Relaxed surfaces of RhCu4 (R-3m)

Miller indices refer to the conventional cell with roughly a = 2.6 Å, c = 31.2 Å. A slab's termination, or an adsorbate's site, needn't be the most stable one. Unless it was free, the lattice is the bulk crystal's, which may come from another functional.

A (0001) slab (8 Cu and 2 Rh atoms, net moment 0.7 μB), relaxed in r2SCAN:
10
Lattice="2.5918 0 0 -1.2959 2.2445 0 0 0 33.0627" pbc="T T F"
Cu 0 0 7.231
Cu 1.296 0.748 9.216
Rh 0 1.496 11.367
Cu 0 0 13.514
Cu 1.296 0.748 15.526
Cu 0 1.496 17.537
Cu 0 0 19.549
Rh 1.296 0.748 21.696
Cu 0 1.496 23.847
Cu 0 0 25.832

A (01-15) slab (20 Cu and 5 Rh atoms, net moment 1.2 μB), relaxed in r2SCAN:
25
Lattice="2.5918 0 0 1.2959 11.0303 0 0 0 22.8393" pbc="T T F"
Rh 2.592 8.652 7.109
Cu 1.296 6.353 7.231
Cu 1.296 2.021 7.348
Cu 2.592 4.185 7.333
Cu 1.296 10.895 7.277
Cu 2.592 5.685 9.323
Rh 1.296 7.979 9.258
Cu 2.592 10.219 9.332
Cu 2.592 1.335 9.366
Cu 1.296 3.517 9.377
Cu 1.296 0.622 11.414
Cu 2.592 2.796 11.426
Cu 1.296 4.956 11.423
Rh 2.592 7.224 11.42
Cu 1.296 9.492 11.417
Cu 1.296 2.083 13.474
Cu 2.592 4.23 13.507
Cu 2.592 8.763 13.517
Cu 1.296 10.931 13.462
Rh 1.296 6.469 13.582
Cu 2.592 1.397 15.491
Cu 2.592 10.264 15.506
Cu 1.296 3.553 15.562
Cu 1.296 8.096 15.609
Rh 2.592 5.796 15.731

A (01-12) slab (20 Cu and 5 Rh atoms, net moment 0.9 μB), relaxed in r2SCAN:
25
Lattice="2.5918 0 0 0 10.4839 0 0 0 24.9971" pbc="T T F"
Cu 0 3.536 7.451
Cu 1.296 1.463 7.726
Rh 0 9.748 7.99
Cu 1.296 7.549 8.528
Cu 0 5.472 8.998
Cu 1.296 3.36 9.504
Cu 0 1.241 9.884
Rh 1.296 9.523 10.23
Cu 0 7.288 10.718
Cu 1.296 5.186 11.195
Cu 0 3.049 11.641
Cu 1.296 0.934 12.07
Rh 0 9.202 12.499
Cu 1.296 6.987 12.927
Cu 0 4.872 13.357
Cu 1.296 2.735 13.802
Cu 0 0.633 14.279
Rh 1.296 8.882 14.767
Cu 0 6.68 15.113
Cu 1.296 4.561 15.493
Cu 0 2.449 15.999
Cu 1.296 0.372 16.469
Rh 0 8.657 17.008
Cu 1.296 6.458 17.271
Cu 0 4.385 17.546

A (01-18) slab (24 Cu and 6 Rh atoms, net moment 1.6 μB), relaxed in r2SCAN:
30
Lattice="2.5918 0 0 0 11.9791 0 0 0 25.6392" pbc="T T F"
Cu 0 5.27 7.406
Cu 1.296 7.392 7.581
Rh 0 9.676 7.853
Cu 1.296 11.849 8.418
Cu 0 1.986 8.838
Cu 1.296 4.109 9.177
Cu 0 6.317 9.549
Rh 1.296 8.62 9.84
Cu 0 10.817 10.319
Cu 1.296 0.953 10.721
Cu 0 3.097 11.115
Cu 1.296 5.23 11.462
Rh 0 7.503 11.832
Cu 1.296 9.731 12.238
Cu 0 11.856 12.623
Cu 1.296 2.008 13.016
Cu 0 4.134 13.402
Rh 1.296 6.362 13.807
Cu 0 8.635 14.178
Cu 1.296 10.768 14.525
Cu 0 0.932 14.918
Cu 1.296 3.048 15.32
Rh 0 5.244 15.799
Cu 1.296 7.548 16.09
Cu 0 9.756 16.463
Cu 1.296 11.879 16.801
Cu 0 2.016 17.221
Rh 1.296 4.189 17.786
Cu 0 6.473 18.058
Cu 1.296 8.594 18.233
